Relaxed point defects in CuGeAsS (Pmn21)

Each is one defect in a periodic cell, named by the atoms that it adds and removes. Nearby atoms may have rearranged, and its site needn't be the most stable one. Unless it was free, the lattice is the bulk crystal's, which may come from another functional.

One S vacancy (As12Cu12Ge12S11, charge -2), loosely relaxed in r2SCAN+rVV10:
47
Lattice="3.8321 -7.6195 5.4358 3.8321 -7.6195 -5.4358 7.6642 7.6195 0" pbc="T T T"
S 5.754 -6.782 -4.097
As 9.649 -2.719 -4.148
S 9.584 0.885 -4.072
Ge 5.673 -4.846 -2.914
Ge 9.586 -4.837 -2.92
Ge 9.623 2.785 -2.869
Cu 5.745 -8.688 -2.766
Cu 9.651 -0.885 -2.619
Cu 5.689 -0.979 -2.417
S 7.671 -8.564 -1.399
As 7.642 -4.966 -1.429
S 7.75 -0.928 -1.37
S 11.581 -0.878 -1.369
As 7.645 2.67 -1.407
As 11.441 -5.021 -1.321
As 3.832 -4.557 -1.306
Ge 3.874 -1.813 -1.105
Ge 7.678 -10.464 -0.229
Ge 11.512 -10.507 -0.214
Ge 7.609 -2.835 -0.2
Ge 11.462 -2.81 -0.22
Ge 7.813 4.792 -0.156
Cu 7.653 -14.382 0.124
Cu 7.648 -6.801 0.086
Cu 3.819 -6.624 0.074
Cu 7.722 0.838 0.122
Cu 11.428 -6.845 0.197
Cu 3.853 0.954 0.191
As 2.291 -2.735 0.979
As 5.548 -2.622 1.062
As 5.755 -10.341 1.313
As 9.589 -10.315 1.332
As 9.55 -2.718 1.324
S 5.785 0.838 1.332
S 9.523 -6.883 1.439
S 5.76 -6.745 1.364
S 9.614 0.877 1.391
Ge 5.651 -4.727 2.398
Ge 9.479 2.925 2.441
Ge 9.574 -4.891 2.473
Cu 5.678 -8.52 2.796
Cu 5.763 -0.987 2.778
Cu 9.576 -0.888 2.838
As 7.603 -4.998 3.928
As 3.775 -4.952 4.001
S 7.678 -0.945 4.081
S 11.5 -0.911 4.083

One S vacancy (As12Cu12Ge12S11, charge -3, atomic moments summing to 0.6 μB), loosely relaxed in r2SCAN+rVV10:
47
Lattice="3.8321 -7.6195 5.4358 3.8321 -7.6195 -5.4358 7.6642 7.6195 0" pbc="T T T"
S 5.72 -6.781 -4.1
As 9.665 -2.726 -4.13
S 9.573 0.885 -4.074
Ge 5.663 -4.854 -2.895
Ge 9.597 -4.843 -2.9
Ge 9.646 2.794 -2.877
Cu 5.747 -8.698 -2.78
Cu 9.661 -0.886 -2.615
Cu 5.732 -0.976 -2.471
S 7.66 -8.559 -1.381
As 7.634 -4.951 -1.419
S 7.759 -0.933 -1.364
S 11.588 -0.89 -1.372
As 7.67 2.68 -1.413
S 11.487 -8.597 -1.347
As 11.47 -5.018 -1.34
As 3.828 -4.507 -1.29
Ge 3.835 -1.703 -1.206
Ge 7.671 -10.47 -0.222
Ge 11.539 -10.544 -0.207
Ge 7.524 -2.822 -0.166
Ge 11.446 -2.829 -0.215
Ge 7.832 4.818 -0.162
Cu 7.625 -14.371 0.087
Cu 7.619 -6.791 0.097
Cu 3.829 -6.612 0.07
Cu 7.714 0.842 0.115
Cu 11.421 -6.838 0.169
Cu 3.855 0.932 0.286
As 2.359 -2.685 0.912
As 5.416 -2.673 1.063
As 5.737 -10.323 1.318
As 9.607 -10.342 1.322
As 9.513 -2.732 1.318
S 9.523 -6.868 1.421
S 5.741 -6.766 1.392
S 5.81 0.821 1.374
S 9.617 0.885 1.376
Ge 5.741 -4.731 2.43
Ge 9.506 2.961 2.399
Ge 9.59 -4.895 2.491
Cu 5.747 -1.029 2.766
Cu 9.534 -0.892 2.812
Cu 5.729 -8.541 2.851
As 7.675 -5.067 4.005
As 3.794 -4.935 3.979
S 11.462 -0.907 4.055

One As vacancy (As11Cu12Ge12S12, charge -3), relaxed in r2SCAN+rVV10:
47
Lattice="3.8321 -7.6195 5.4358 3.8321 -7.6195 -5.4358 7.6642 7.6195 0" pbc="T T T"
As 9.594 -2.676 -4.174
S 5.738 -6.689 -4.121
Ge 9.545 -4.772 -2.934
Ge 10.017 2.686 -2.8
Cu 5.74 -8.46 -2.664
Ge 5.3 -4.872 -2.735
Cu 5.716 -0.863 -2.628
Cu 9.59 -0.845 -2.646
As 7.58 -4.891 -1.494
As 7.76 2.725 -1.531
S 7.674 -8.483 -1.394
As 11.493 -4.914 -1.446
S 7.683 -0.877 -1.384
S 11.522 -0.845 -1.37
S 3.837 -0.904 -1.35
Ge 3.833 -3.108 -0.564
Ge 7.698 4.798 -0.26
Ge 7.66 -10.376 -0.191
Ge 11.45 -10.436 -0.206
Ge 7.635 -2.815 -0.234
Ge 11.533 -2.798 -0.214
Cu 7.615 0.953 0.032
Cu 7.637 -14.39 0.098
Cu 7.69 -6.68 0.051
Cu 11.457 -6.744 0.06
Cu 3.821 0.864 0.132
Cu 3.819 -7.07 0.395
As 5.663 -2.655 1.216
As 1.989 -2.642 1.215
As 5.758 -10.382 1.342
S 5.787 -6.661 1.31
S 9.585 -6.725 1.334
S 13.378 -6.746 1.28
As 9.578 -2.677 1.271
S 5.762 0.932 1.341
S 9.533 0.959 1.324
As 9.555 -10.373 1.357
Ge 9.62 -4.799 2.491
Ge 5.752 -4.723 2.474
Ge 9.591 2.908 2.465
Cu 5.797 -8.45 2.753
Cu 5.74 -0.86 2.777
Cu 9.585 -0.848 2.78
As 3.825 -4.904 4.019
As 7.659 -4.933 4.004
S 7.665 -0.916 4.028
S 11.527 -0.886 4.014

One Cu vacancy (As12Cu11Ge12S12, charge -1), relaxed in r2SCAN+rVV10:
47
Lattice="3.8321 -7.6195 5.4358 3.8321 -7.6195 -5.4358 7.6642 7.6195 0" pbc="T T T"
As 9.584 -2.661 -4.164
S 5.702 -6.698 -4.15
Ge 5.761 -4.84 -2.982
Ge 9.586 -4.797 -2.972
Ge 9.57 2.786 -2.992
Cu 5.758 -8.422 -2.659
Cu 9.587 -0.784 -2.68
Cu 5.763 -0.85 -2.64
S 7.676 -8.55 -1.393
As 7.664 -4.953 -1.434
As 3.825 -4.923 -1.446
As 11.491 -4.941 -1.432
S 3.864 -0.88 -1.386
S 7.694 -0.896 -1.398
S 11.513 -0.869 -1.402
As 7.656 2.664 -1.44
Ge 7.655 -10.493 -0.258
Ge 11.501 -2.791 -0.256
Ge 7.668 4.819 -0.273
Ge 11.491 -10.423 -0.248
Ge 3.822 -2.801 -0.242
Ge 7.669 -2.817 -0.245
Cu 7.633 -6.778 0.087
Cu 3.809 -6.735 0.097
Cu 11.517 -6.75 0.137
Cu 3.796 0.866 0.134
Cu 7.643 0.856 0.1
As 5.75 -10.287 1.292
As 9.571 -10.307 1.285
S 5.744 -6.728 1.33
S 9.576 -6.723 1.309
S 13.494 -6.679 1.251
As 1.908 -2.676 1.292
As 5.744 -2.686 1.286
As 9.583 -2.667 1.283
S 5.749 0.893 1.333
S 9.573 0.894 1.33
Ge 5.713 -4.819 2.502
Ge 9.576 -4.81 2.465
Ge 9.613 2.808 2.494
Cu 5.739 -8.473 2.841
Cu 5.76 -0.861 2.816
Cu 9.623 -0.855 2.826
As 7.658 -4.948 4.007
S 7.691 -0.88 4.047
As 3.821 -5.078 4.08
S 11.516 -0.89 4.079

One Ge vacancy (As12Cu12Ge11S12, charge -4), loosely relaxed in r2SCAN+rVV10:
47
Lattice="3.8321 -7.6195 5.4358 3.8321 -7.6195 -5.4358 7.6642 7.6195 0" pbc="T T T"
As 9.61 -2.689 -4.162
S 5.761 -6.758 -4.125
Ge 5.605 -4.888 -2.863
Ge 9.569 -4.814 -2.942
Ge 9.693 2.778 -2.886
Cu 5.762 -8.671 -2.788
Cu 9.616 -0.876 -2.609
Cu 5.663 -0.868 -2.539
S 7.679 -8.538 -1.384
S 11.486 -8.51 -1.389
As 7.631 -4.926 -1.429
As 11.511 -4.93 -1.444
S 7.686 -0.917 -1.372
S 11.579 -0.862 -1.41
As 7.676 2.715 -1.447
As 3.8 -4.563 -1.271
S 3.817 -0.982 -1.274
Ge 7.668 -10.441 -0.206
Ge 11.482 -10.444 -0.236
Ge 7.543 -2.813 -0.156
Ge 11.508 -2.791 -0.248
Ge 7.793 4.836 -0.183
Cu 3.805 -6.597 -0.045
Cu 7.644 -14.354 0.091
Cu 7.616 -6.755 0.099
Cu 11.455 -6.745 0.094
Cu 3.829 0.792 0.081
Cu 7.65 0.891 0.09
As 2.277 -2.738 0.974
As 5.473 -2.751 1.11
As 5.738 -10.301 1.328
As 9.579 -10.341 1.35
S 5.709 -6.703 1.34
S 9.567 -6.749 1.348
S 13.395 -6.741 1.325
As 9.562 -2.681 1.273
S 9.601 0.925 1.324
S 5.754 0.876 1.356
Ge 5.799 -4.728 2.447
Ge 9.583 2.944 2.381
Ge 9.59 -4.815 2.482
Cu 5.743 -1.013 2.714
Cu 9.557 -0.838 2.788
Cu 5.819 -8.433 2.854
As 7.683 -4.985 4.042
As 3.828 -4.919 3.967
S 11.493 -0.892 4.035

One Ge vacancy (As12Cu12Ge11S12, charge -3, atomic moments summing to 0.8 μB), relaxed in r2SCAN+rVV10:
47
Lattice="3.8321 -7.6195 5.4358 3.8321 -7.6195 -5.4358 7.6642 7.6195 0" pbc="T T T"
As 9.593 -2.689 -4.177
S 5.776 -6.771 -4.135
Ge 5.602 -4.905 -2.881
Ge 9.563 -4.8 -2.934
Ge 9.707 2.76 -2.871
Cu 5.744 -8.663 -2.771
Cu 9.609 -0.876 -2.616
Cu 5.659 -0.854 -2.53
S 7.672 -8.534 -1.39
As 7.617 -4.919 -1.433
As 11.505 -4.946 -1.435
S 7.684 -0.917 -1.375
S 11.563 -0.877 -1.403
As 7.682 2.709 -1.445
As 3.827 -4.602 -1.28
S 3.821 -0.969 -1.292
Ge 7.67 -10.439 -0.208
Ge 11.471 -10.43 -0.248
Ge 7.544 -2.812 -0.153
Ge 11.516 -2.803 -0.248
Ge 7.79 4.815 -0.161
Cu 3.795 -6.629 -0.042
Cu 3.846 0.796 0.05
Cu 7.655 -14.36 0.091
Cu 7.616 -6.752 0.088
Cu 11.457 -6.761 0.092
Cu 7.661 0.883 0.096
As 2.254 -2.742 1.012
As 5.496 -2.703 1.127
As 5.747 -10.326 1.337
As 9.58 -10.347 1.35
S 5.717 -6.696 1.336
S 9.566 -6.742 1.342
S 13.401 -6.741 1.319
As 9.577 -2.681 1.271
S 5.754 0.891 1.347
S 9.601 0.926 1.335
Ge 5.768 -4.712 2.429
Ge 9.568 2.948 2.397
Ge 9.578 -4.813 2.484
Cu 5.745 -0.972 2.734
Cu 9.591 -0.833 2.793
Cu 5.814 -8.418 2.854
As 7.657 -4.964 4.021
As 3.822 -4.923 3.966
S 7.669 -0.883 4.023
S 11.509 -0.907 4.051

One interstitial S atom (As12Cu12Ge12S13, charge -2), loosely relaxed in r2SCAN+rVV10:
49
Lattice="3.8321 -7.6195 5.4358 3.8321 -7.6195 -5.4358 7.6642 7.6195 0" pbc="T T T"
As 9.685 -2.631 -4.3
S 5.767 -7.08 -4.208
S 9.55 0.878 -4.097
Ge 5.469 -4.96 -3.585
Ge 9.525 -4.774 -3.164
Ge 9.603 2.781 -2.896
Cu 9.681 -0.898 -2.656
Cu 5.735 -8.612 -2.591
As 7.38 -4.13 -2.291
Cu 5.991 -0.756 -2.08
As 3.952 -5.033 -1.536
As 7.64 2.636 -1.47
S 7.624 -8.415 -1.413
As 11.318 -4.917 -1.413
S 3.913 -1.002 -1.377
S 11.554 -0.92 -1.338
S 7.949 -0.991 -1.15
Ge 11.498 -10.354 -0.296
S 8.197 -4.886 -0.264
Ge 3.907 -2.949 -0.263
Ge 7.751 4.769 -0.336
Ge 7.753 -10.329 -0.243
Ge 11.421 -2.801 -0.132
Cu 3.827 0.828 0.024
Cu 7.611 -14.413 0.107
Cu 11.466 -6.778 0.064
Cu 3.825 -6.739 0.103
Cu 7.72 0.881 0.115
Ge 7.864 -2.707 0.327
Cu 7.643 -7.009 0.361
S 5.774 0.863 1.244
As 5.794 -10.371 1.253
As 9.623 -9.933 1.291
S 9.694 -7.435 1.314
As 1.962 -2.737 1.255
S 5.683 -6.729 1.429
As 5.68 -2.677 1.417
S 9.619 0.996 1.353
As 9.82 -2.481 1.697
Ge 9.64 -4.936 2.221
Ge 5.752 -4.825 2.606
Ge 9.519 2.852 2.561
Cu 5.879 -8.563 2.769
Cu 5.721 -0.762 2.837
Cu 9.736 -0.516 2.992
S 7.733 -0.851 3.924
As 7.748 -4.911 4.009
As 3.793 -4.898 4.091
S 11.675 -0.878 4.05

One interstitial As atom (As13Cu12Ge12S12, charge +1), loosely relaxed in r2SCAN+rVV10:
49
Lattice="3.8321 -7.6195 5.4358 3.8321 -7.6195 -5.4358 7.6642 7.6195 0" pbc="T T T"
As 9.632 -2.684 -4.144
S 9.644 0.897 -4.063
S 5.743 -6.657 -3.979
Ge 9.615 -4.809 -2.964
Ge 5.769 -4.746 -2.855
Cu 6.132 -0.758 -2.916
Ge 9.629 2.809 -2.909
Cu 5.789 -8.483 -2.611
Cu 9.663 -0.867 -2.627
As 11.548 -4.993 -1.475
S 7.688 -8.529 -1.374
As 3.856 -5.069 -1.365
As 7.715 -4.951 -1.422
As 4.404 -1.002 -1.397
S 11.567 -0.981 -1.39
S 7.792 -0.9 -1.363
As 7.675 2.67 -1.434
S 11.42 -8.52 -1.342
S 2.408 -0.271 -1.105
Ge 11.561 -10.461 -0.256
Ge 11.527 -2.894 -0.254
Ge 7.675 4.803 -0.269
Ge 7.691 -10.435 -0.228
Ge 7.715 -2.844 -0.237
Ge 3.979 -2.994 -0.132
Cu 7.686 -14.414 0.119
Cu 3.834 -6.93 0.149
Cu 7.74 -6.787 0.081
Cu 11.619 -6.766 0.097
Cu 7.668 0.865 0.095
Cu 3.868 0.741 0.272
S 5.805 -6.64 1.185
S 9.678 -6.606 1.212
As 1.978 -2.607 1.219
As 5.754 -10.323 1.295
As 9.643 -10.321 1.255
As 9.608 -2.664 1.251
S 9.589 0.941 1.291
As 5.857 -2.77 1.381
S 5.804 0.857 1.359
Cu 5.005 -8.336 2.395
Ge 9.623 2.874 2.43
Ge 9.627 -4.764 2.464
Ge 5.836 -4.869 2.558
Cu 9.321 -0.829 2.691
Cu 5.72 -0.904 2.809
As 3.845 -4.962 4.017
As 7.766 -4.985 4.049
S 11.141 -0.906 4.036

One interstitial As atom (As13Cu12Ge12S12, charge +3), loosely relaxed in r2SCAN+rVV10:
49
Lattice="3.8321 -7.6195 5.4358 3.8321 -7.6195 -5.4358 7.6642 7.6195 0" pbc="T T T"
S 5.713 -6.735 -4.115
As 9.569 -2.674 -4.147
S 9.583 0.868 -4.089
Ge 5.747 -4.831 -2.97
Ge 9.615 2.813 -3.006
Ge 9.589 -4.761 -2.919
Cu 5.788 -8.448 -2.633
Cu 9.597 -0.869 -2.616
Cu 5.767 -0.843 -2.626
As 3.828 -4.951 -1.452
As 7.65 -5.042 -1.451
As 7.688 2.757 -1.494
S 7.658 -8.531 -1.36
As 11.505 -4.972 -1.422
S 7.687 -0.954 -1.444
S 3.853 -0.909 -1.423
S 11.541 -0.913 -1.445
S 11.526 -8.506 -1.202
Ge 7.652 -2.92 -0.299
Ge 3.778 -2.817 -0.285
Ge 11.56 -2.805 -0.28
Ge 7.677 -10.466 -0.229
Ge 11.466 -10.542 -0.172
Ge 7.654 4.827 -0.235
Cu 7.689 0.944 -0.061
Cu 3.885 -6.803 0.011
Cu 7.624 -14.403 0.121
Cu 7.65 -6.81 0.148
Cu 3.723 0.798 0.07
Cu 11.488 -6.698 0.198
As 5.709 -2.795 1.247
As 9.608 -2.763 1.22
As 5.763 -10.288 1.28
As 9.565 -10.305 1.32
S 5.735 -6.759 1.302
S 9.57 -6.726 1.335
As 1.906 -2.633 1.273
S 5.661 0.978 1.256
S 9.711 0.981 1.287
As 7.662 -0.679 1.634
Ge 5.724 -4.886 2.507
Ge 9.562 -4.838 2.501
Ge 9.589 2.897 2.501
Cu 5.768 -8.471 2.788
Cu 5.678 -0.887 2.865
Cu 9.672 -0.85 2.86
As 3.809 -4.975 4.03
As 7.647 -4.995 4.011
S 11.554 -0.879 4.051

One interstitial As atom (As13Cu12Ge12S12, charge -1), loosely relaxed in r2SCAN+rVV10:
49
Lattice="3.8321 -7.6195 5.4358 3.8321 -7.6195 -5.4358 7.6642 7.6195 0" pbc="T T T"
As 9.626 -2.655 -4.182
S 9.572 0.954 -4.066
S 5.691 -6.652 -3.981
Ge 9.61 -4.792 -3.015
Ge 5.72 -4.768 -2.844
Cu 6.156 -0.819 -2.8
Ge 9.68 2.831 -2.842
Cu 5.773 -8.496 -2.626
Cu 9.672 -0.866 -2.643
As 4.105 -1.677 -2.05
As 11.487 -4.971 -1.488
As 7.715 -4.928 -1.452
S 7.667 -8.513 -1.358
S 11.373 -8.47 -1.418
S 11.572 -1.06 -1.371
As 7.669 2.718 -1.431
As 3.859 -5.327 -1.313
S 7.824 -0.872 -1.332
S 2.719 -0.426 -0.934
Ge 11.622 -10.43 -0.372
Ge 7.687 4.862 -0.27
Ge 3.954 -3.195 -0.233
Ge 7.724 -2.832 -0.235
Ge 7.74 -10.396 -0.15
Ge 11.71 -2.952 -0.144
Cu 11.561 -6.758 0.068
Cu 7.749 -6.742 0.069
Cu 7.663 0.91 0.092
Cu 7.636 -14.352 0.162
Cu 3.839 -7.117 0.292
Cu 3.785 1.084 0.294
As 9.788 -10.348 1.203
S 5.819 -6.546 1.222
As 9.641 -2.716 1.221
As 2.02 -2.594 1.16
S 9.662 -6.695 1.27
As 5.765 -2.68 1.277
S 5.746 0.903 1.274
S 9.568 0.921 1.324
As 6.017 -10.141 1.617
Ge 9.625 -4.798 2.437
Ge 9.575 2.888 2.437
Ge 5.768 -4.744 2.549
Cu 5.095 -8.08 2.639
Cu 9.318 -0.897 2.668
Cu 5.653 -0.832 2.745
As 7.733 -4.962 3.987
As 3.8 -4.909 4.053
S 11.104 -0.842 4.088

One interstitial As atom (As13Cu12Ge12S12, charge -3), loosely relaxed in r2SCAN+rVV10:
49
Lattice="3.8321 -7.6195 5.4358 3.8321 -7.6195 -5.4358 7.6642 7.6195 0" pbc="T T T"
S 5.665 -6.703 -4.09
As 9.785 -2.364 -3.721
Ge 9.601 -4.843 -3.262
Ge 5.716 -4.791 -2.909
Cu 5.874 -8.558 -2.773
Ge 9.264 2.868 -2.832
Cu 5.672 -0.735 -2.669
Cu 9.725 -0.363 -2.443
Cu 9.805 -8.439 -2.135
S 7.695 -0.813 -1.587
S 7.72 -8.601 -1.464
As 3.727 -4.873 -1.515
As 7.716 -4.876 -1.499
As 11.454 -4.934 -1.535
S 3.733 -0.782 -1.514
S 11.684 -0.836 -1.453
S 11.773 -8.561 -1.221
As 6.877 2.689 -1.19
Ge 11.624 -2.803 -0.388
Ge 3.888 -2.724 -0.391
Ge 7.652 -2.697 -0.364
Ge 7.722 -10.543 -0.337
As 4.449 2.672 -0.334
Cu 7.652 -6.766 -0.065
Ge 7.496 4.853 -0.139
Cu 7.644 -14.342 0.006
Cu 3.779 -6.706 -0.008
Cu 11.569 -6.69 0.043
Cu 7.628 0.792 0.044
Ge 11.726 -10.265 0.264
Cu 3.78 0.512 0.327
S 5.756 -7.036 1.139
S 9.601 -6.747 1.146
As 1.942 -2.748 1.142
As 9.69 -2.601 1.057
As 5.819 -10.408 1.199
As 5.72 -2.306 1.176
As 9.515 -10.27 1.323
S 13.46 -6.549 1.281
S 5.84 0.142 1.271
S 9.556 0.907 1.257
Ge 5.404 -4.919 1.745
Ge 9.407 -4.753 2.146
Ge 9.575 2.811 2.468
Cu 5.68 -8.607 2.711
Cu 9.667 -0.869 2.707
As 7.296 -4.075 3.023
As 3.929 -5.008 3.813
S 11.537 -0.928 4.026

One interstitial As atom (As13Cu12Ge12S12, charge +2, atomic moments summing to 0.6 μB), relaxed in r2SCAN+rVV10:
49
Lattice="3.8321 -7.6195 5.4358 3.8321 -7.6195 -5.4358 7.6642 7.6195 0" pbc="T T T"
S 5.708 -6.736 -4.073
As 9.565 -2.695 -4.129
S 9.583 0.873 -4.098
Ge 9.614 2.81 -3.003
Ge 5.763 -4.821 -2.938
Ge 9.566 -4.796 -2.931
Cu 5.774 -8.482 -2.623
Cu 5.764 -0.857 -2.626
Cu 9.583 -0.865 -2.63
As 3.828 -4.966 -1.462
As 11.512 -5.046 -1.47
S 11.52 -0.977 -1.451
As 7.682 2.765 -1.497
As 7.661 -4.954 -1.396
S 3.843 -0.948 -1.443
S 7.681 -0.897 -1.437
S 7.632 -8.511 -1.331
S 11.537 -8.585 -1.168
Ge 11.541 -2.89 -0.297
Ge 3.784 -2.846 -0.282
Ge 11.475 -10.608 -0.157
Ge 7.671 -10.466 -0.232
Ge 7.665 -2.803 -0.236
Ge 7.651 4.818 -0.22
Cu 7.686 0.963 -0.064
Cu 3.963 -6.838 -0.047
Cu 3.632 0.784 0.009
Cu 7.637 -14.369 0.135
Cu 7.67 -6.764 0.142
Cu 11.487 -6.739 0.18
S 5.562 1.002 1.189
S 9.794 0.969 1.231
As 5.747 -10.306 1.263
As 9.564 -10.318 1.318
S 5.755 -6.756 1.307
S 9.585 -6.739 1.339
As 1.912 -2.659 1.277
As 5.692 -2.748 1.257
As 9.638 -2.729 1.251
As 7.66 -0.415 1.853
Ge 5.724 -4.854 2.468
Ge 9.572 -4.831 2.474
Ge 9.615 2.851 2.473
Cu 5.753 -8.489 2.771
Cu 5.582 -0.894 2.822
Cu 9.759 -0.857 2.846
As 3.829 -4.968 4.017
As 7.637 -5.013 3.965
S 11.587 -0.871 4.094

One interstitial Ge atom (As12Cu12Ge13S12, charge +2), loosely relaxed in r2SCAN+rVV10:
49
Lattice="3.8321 -7.6195 5.4358 3.8321 -7.6195 -5.4358 7.6642 7.6195 0" pbc="T T T"
As 9.57 -2.664 -4.157
S 5.729 -6.733 -4.104
S 9.582 0.877 -4.099
Ge 5.752 -4.825 -2.965
Ge 9.614 2.813 -3.008
Ge 9.586 -4.758 -2.936
Cu 5.77 -8.456 -2.626
Cu 5.766 -0.865 -2.626
Cu 9.604 -0.857 -2.626
As 3.822 -4.966 -1.457
As 7.688 2.761 -1.498
As 7.657 -5.02 -1.437
As 11.503 -4.975 -1.431
S 3.867 -0.915 -1.406
S 7.69 -0.934 -1.448
S 11.529 -0.918 -1.42
S 7.64 -8.526 -1.349
S 11.533 -8.505 -1.236
Ge 7.653 -2.888 -0.292
Ge 3.769 -2.838 -0.283
Ge 11.556 -2.828 -0.275
Ge 7.673 -10.463 -0.23
Ge 11.477 -10.522 -0.199
Ge 7.654 4.825 -0.236
Cu 7.649 0.973 -0.057
Cu 3.859 -6.799 0.038
Cu 7.64 -14.383 0.134
Cu 7.651 -6.795 0.148
Cu 3.732 0.816 0.067
Cu 11.484 -6.707 0.183
As 9.627 -2.762 1.235
As 5.766 -10.288 1.284
As 9.572 -10.31 1.304
S 5.735 -6.762 1.306
S 9.575 -6.747 1.336
As 5.685 -2.789 1.25
As 1.899 -2.645 1.28
S 5.67 0.974 1.275
S 9.666 0.967 1.304
Ge 7.67 -0.741 1.61
Ge 5.72 -4.88 2.489
Ge 9.573 -4.845 2.481
Ge 9.59 2.877 2.496
Cu 5.789 -8.473 2.797
Cu 5.641 -0.88 2.853
Cu 9.716 -0.862 2.878
As 3.813 -4.97 4.028
As 7.648 -4.986 3.991
S 11.588 -0.87 4.076

As in place of one S atom (As13Cu12Ge12S11, charge -1), relaxed in r2SCAN+rVV10:
48
Lattice="3.8321 -7.6195 5.4358 3.8321 -7.6195 -5.4358 7.6642 7.6195 0" pbc="T T T"
As 9.58 -2.686 -4.155
S 5.736 -6.712 -4.099
S 9.593 0.893 -4.095
Ge 9.59 -4.812 -2.953
Ge 9.603 2.816 -2.951
Ge 5.715 -4.806 -2.936
Cu 5.879 -0.843 -2.67
Cu 5.771 -8.481 -2.642
Cu 9.637 -0.865 -2.628
As 3.864 -0.778 -1.501
S 7.685 -8.507 -1.383
S 11.498 -8.52 -1.376
As 3.81 -4.977 -1.392
As 11.498 -4.973 -1.424
As 7.652 -4.932 -1.434
S 7.752 -0.884 -1.376
S 11.547 -0.914 -1.381
As 7.661 2.686 -1.439
Ge 11.499 -10.465 -0.265
Ge 3.827 -2.773 -0.317
Ge 7.668 -10.42 -0.223
Ge 7.645 -2.804 -0.23
Ge 11.488 -2.842 -0.25
Ge 7.674 4.82 -0.238
Cu 7.647 -14.372 0.098
Cu 3.772 -6.804 0.122
Cu 11.512 -6.775 0.114
Cu 7.639 -6.747 0.101
Cu 7.626 0.875 0.099
Cu 3.811 0.868 0.18
As 5.724 -10.29 1.288
As 9.604 -10.297 1.291
S 5.716 -6.709 1.286
S 9.599 -6.718 1.283
As 1.938 -2.683 1.269
As 5.715 -2.699 1.279
As 9.569 -2.689 1.285
S 9.549 0.892 1.34
S 5.75 0.889 1.352
Ge 5.772 -4.817 2.471
Ge 9.585 -4.826 2.464
Ge 9.577 2.826 2.468
Cu 5.671 -8.456 2.764
Cu 5.756 -0.882 2.804
Cu 9.547 -0.865 2.8
As 7.681 -4.991 4.019
As 3.832 -4.932 4.003
S 11.465 -0.884 4.038

As in place of one Cu atom (As13Cu11Ge12S12, charge +1, atomic moments summing to 0.6 μB), loosely relaxed in r2SCAN+rVV10:
48
Lattice="3.8321 -7.6195 5.4358 3.8321 -7.6195 -5.4358 7.6642 7.6195 0" pbc="T T T"
As 3.889 -7.347 -5.046
As 9.581 -2.667 -4.174
S 5.975 -6.616 -3.962
S 9.423 0.899 -4.013
Ge 9.585 -4.792 -2.972
Ge 9.59 2.9 -2.951
Ge 5.783 -4.642 -2.921
Cu 5.743 -8.444 -2.59
Cu 9.554 -0.885 -2.574
Cu 5.728 -0.785 -2.614
As 7.664 2.567 -1.466
S 7.686 -8.493 -1.409
S 11.5 -8.473 -1.401
As 3.844 -4.903 -1.435
As 7.67 -4.937 -1.425
As 11.491 -4.915 -1.439
S 3.835 -0.867 -1.381
S 7.643 -0.946 -1.382
S 11.496 -0.859 -1.383
Ge 7.688 -10.421 -0.276
Ge 11.495 -10.399 -0.263
Ge 11.49 -2.785 -0.254
Ge 7.66 4.664 -0.254
Ge 3.834 -2.783 -0.223
Ge 7.662 -2.844 -0.216
Cu 7.621 -6.754 0.087
Cu 3.839 -6.723 0.09
Cu 11.426 -6.732 0.075
Cu 7.673 0.791 0.107
Cu 3.889 0.895 0.068
As 5.769 -10.256 1.235
As 9.587 -10.193 1.263
S 5.746 -6.716 1.321
S 9.545 -6.702 1.304
As 5.743 -2.66 1.311
As 9.577 -2.663 1.271
As 1.905 -2.645 1.277
S 5.788 0.914 1.312
S 9.601 0.939 1.29
Ge 9.588 -4.792 2.448
Ge 5.751 -4.809 2.476
Ge 9.584 2.832 2.473
Cu 9.482 -0.807 2.718
Cu 5.784 -8.455 2.794
Cu 5.747 -0.809 2.801
S 11.454 -1.152 3.8
As 3.829 -4.977 4.023
As 7.677 -4.912 3.989

Cu in place of one S atom (As12Cu13Ge12S11, charge +1), loosely relaxed in r2SCAN+rVV10:
48
Lattice="3.8321 -7.6195 5.4358 3.8321 -7.6195 -5.4358 7.6642 7.6195 0" pbc="T T T"
S 5.723 -6.772 -4.082
As 9.579 -2.697 -4.125
S 9.568 0.867 -4.09
Ge 9.572 -4.828 -2.955
Ge 5.697 -4.881 -2.878
Cu 6.216 -0.823 -2.869
Ge 9.611 2.731 -2.876
Cu 5.75 -8.528 -2.609
Cu 9.604 -0.872 -2.612
As 11.51 -4.956 -1.461
S 7.68 -8.538 -1.384
As 7.663 -4.974 -1.416
S 11.525 -0.93 -1.367
As 7.648 2.656 -1.392
As 3.827 -4.97 -1.308
S 7.747 -0.911 -1.303
Ge 3.825 -2.585 -0.522
Ge 7.641 -10.472 -0.282
Ge 11.494 -10.433 -0.221
Ge 7.651 -2.862 -0.2
Ge 11.469 -2.836 -0.223
Ge 7.678 4.778 -0.189
Cu 7.681 -6.81 0.089
Cu 11.505 -6.773 0.072
Cu 7.674 0.865 0.147
Cu 7.64 -14.373 0.153
Cu 3.861 -6.841 0.156
Cu 3.811 1.148 0.31
As 1.998 -2.663 1.227
As 5.67 -2.655 1.199
As 5.784 -10.381 1.323
As 9.503 -10.377 1.318
S 5.813 -6.739 1.342
S 9.592 -6.691 1.306
As 9.568 -2.686 1.323
S 5.758 0.858 1.325
S 9.599 0.851 1.35
Ge 5.702 -4.774 2.437
Ge 9.604 2.816 2.419
Ge 9.585 -4.801 2.514
Cu 5.376 -8.473 2.63
Cu 7.714 -9.199 2.777
Cu 5.732 -0.903 2.797
Cu 9.561 -0.871 2.847
As 3.814 -4.997 3.994
As 7.611 -4.95 3.984
S 7.646 -0.918 4.049
S 11.453 -0.899 4.128
